Relaxed point defects in BaPt3Au2 (P6/mmm)

Each is one defect in a periodic cell, named by the atoms that it adds and removes. Nearby atoms may have rearranged, and its site needn't be the most stable one. Unless it was free, the lattice is the bulk crystal's, which may come from another functional.

One Pt vacancy (Au18Ba9Pt26), relaxed in r2SCAN:
53
Lattice="-8.4197 -4.8611 0 8.4197 -4.8611 0 0 0 13.398" pbc="T T T"
Ba -8.397 -4.861 0.024
Ba -2.83 -4.861 0.024
Au 2.807 -8.087 0.081
Au 2.807 -1.635 0.081
Pt -1.403 -7.292 2.233
Pt 1.431 -7.179 2.233
Pt 4.182 -7.179 2.233
Pt -0.07 -4.861 2.233
Pt 5.683 -4.861 2.233
Pt 1.431 -2.543 2.233
Pt 4.182 -2.543 2.233
Pt -1.403 -2.431 2.233
Au 2.807 -8.087 4.385
Ba -8.397 -4.861 4.442
Ba -2.83 -4.861 4.442
Au 2.807 -1.635 4.385
Au -2.799 -8.103 4.473
Au -0.008 -6.481 4.473
Ba 2.807 -4.861 4.518
Au -0.008 -3.241 4.473
Au -2.799 -1.62 4.473
Pt -5.613 -4.861 6.628
Pt -4.211 -7.264 6.689
Pt -1.403 -7.292 6.704
Pt 1.405 -7.32 6.689
Pt -0.002 -4.861 6.708
Pt 5.615 -4.861 6.708
Pt -4.211 -2.459 6.689
Pt -1.403 -2.431 6.704
Pt 1.405 -2.402 6.689
Au 0.027 -6.492 8.932
Au 5.586 -6.492 8.932
Au -5.613 -6.45 8.932
Ba -2.783 -4.861 8.932
Ba 2.807 -4.861 8.932
Ba 8.396 -4.861 8.932
Au -5.613 -3.272 8.932
Au 0.027 -3.23 8.932
Au 5.586 -3.23 8.932
Pt -4.211 -7.264 11.175
Pt -1.403 -7.292 11.16
Pt 1.405 -7.32 11.175
Pt -5.613 -4.861 11.236
Pt -0.002 -4.861 11.156
Pt 5.615 -4.861 11.156
Pt -4.211 -2.459 11.175
Pt -1.403 -2.431 11.16
Pt 1.405 -2.402 11.175
Ba 2.807 -4.861 13.346
Au -2.799 -8.103 13.391
Au -0.008 -6.481 13.391
Au -0.008 -3.241 13.391
Au -2.799 -1.62 13.391
